Relaxed structures: F-43m GaSb(110) on Fm-3m SnTe(110)

1 cell of GaSb(110) on 1 of SnTe(110), with [1-10] along [1-10]; the film is strained by +3.7% and +3.7% in the plane and −1.8% along its normal. The learned potential PET-MAD placed the film on the substrate, for up to three pairs of terminations. DFT then relaxed up to 6 Å on each side of the interface, with the rest of the substrate held and the rest of the film rigid, and the same atoms of each slab alone.

The strained slab of F-43m GaSb(110) alone (11 Ga and 11 Sb atoms), relaxed in r2SCAN+rVV10:
22
Lattice="4.4811 0 0 0 6.3372 0 0 0 35.84" pbc="T T F"
Sb 2.216 0.579 7.114
Ga 4.457 1.848 7.857
Ga 2.226 5.484 9.37
Sb 4.464 3.949 9.45
Sb 2.223 0.73 11.551
Ga 4.465 2.282 11.559
Sb 4.46 3.913 13.679
Ga 2.22 5.456 13.68
Sb 2.219 0.744 15.8
Ga 4.46 2.288 15.8
Sb 4.46 3.913 17.92
Ga 2.22 5.456 17.92
Sb 2.219 0.744 20.04
Ga 4.46 2.288 20.04
Sb 4.46 3.913 22.16
Ga 2.22 5.456 22.161
Sb 2.222 0.73 24.289
Ga 4.465 2.282 24.281
Sb 4.464 3.949 26.39
Ga 2.226 5.484 26.47
Ga 4.456 1.849 27.983
Sb 2.216 0.579 28.726
